Relaxed crystal structures

GaAl2N3 (P63mc), relaxed in HSE06:
{"group": "P6_3mc", "cell": {"a": 3.131, "c": 15.138}, "sites": [["Ga", "2b", "1/3", "2/3", 0], ["N", "2b", "1/3", "2/3", 0.1297], ["Al", "2b", "1/3", "2/3", 0.6678], ["N", "2b", "1/3", "2/3", 0.7929], ["Al", "2b", "1/3", "2/3", 0.3314], ["N", "2b", "1/3", "2/3", 0.4565]]}

GaSiCN (P3m1), relaxed in HSE06:
{"group": "P3m1", "cell": {"a": 3.116, "c": 5.11}, "sites": [["Ga", "1b", "1/3", "2/3", 0], ["C", "1b", "1/3", "2/3", 0.3929], ["Si", "1c", "2/3", "1/3", 0.5036], ["N", "1c", "2/3", "1/3", 0.8529]]}

GaSiCN (P3m1), relaxed in HSE06:
{"group": "P3m1", "cell": {"a": 3.118, "c": 10.236}, "sites": [["Ga", "1b", "1/3", "2/3", 0], ["N", "1b", "1/3", "2/3", 0.1854], ["Ga", "1c", "2/3", "1/3", 0.2578], ["C", "1c", "2/3", "1/3", 0.4547], ["Si", "1b", "1/3", "2/3", 0.51], ["C", "1b", "1/3", "2/3", 0.6986], ["Si", "1c", "2/3", "1/3", 0.7538], ["N", "1c", "2/3", "1/3", 0.9288]]}

GaGeCN (P3m1), relaxed in HSE06:
{"group": "P3m1", "cell": {"a": 3.202, "c": 5.236}, "sites": [["Ga", "1b", "1/3", "2/3", 0], ["C", "1b", "1/3", "2/3", 0.3847], ["Ge", "1c", "2/3", "1/3", 0.5011], ["N", "1c", "2/3", "1/3", 0.8673]]}
